Relaxed structures: WSSe on WSeS

In the stack, the two sheets are strained by up to about 3% to share a cell.

The stack (14 S, 14 Se and 14 W atoms), relaxed in r2SCAN+rVV10:
42
Lattice="8.5662 0 0 -4.2831 7.4186 0 0 0 23.9716" pbc="T T F"
Se 3.671 0.707 7
Se 0.612 1.766 7
Se 6.119 2.826 7
Se 3.059 3.886 7
Se 0 4.946 7
Se -3.059 6.006 7
Se 2.448 7.065 7
W 0 0 8.701
W 5.507 1.06 8.7
W 2.447 2.12 8.701
W -0.612 3.179 8.701
W 4.895 4.239 8.701
W 1.836 5.299 8.701
W -1.224 6.359 8.701
S 3.671 0.707 10.232
S 0.613 1.766 10.23
S 6.119 2.825 10.231
S 3.06 3.887 10.23
S -0.001 4.945 10.228
S -3.06 6.005 10.231
S 2.447 7.066 10.231
Se 5.205 0.877 13.739
Se -0.303 1.937 13.741
Se 2.757 2.995 13.741
Se 5.817 4.056 13.74
Se 0.311 5.116 13.743
Se 3.37 6.175 13.74
Se -2.137 7.236 13.74
W 0.31 0.17 15.442
W 3.369 1.23 15.442
W 6.429 2.29 15.442
W 0.922 3.349 15.442
W 3.981 4.409 15.442
W -1.526 5.469 15.442
W 1.534 6.529 15.443
S 5.205 0.877 16.972
S -0.302 1.937 16.972
S 2.757 2.995 16.972
S 5.817 4.056 16.972
S 0.31 5.116 16.972
S 3.369 6.175 16.972
S -2.138 7.235 16.972
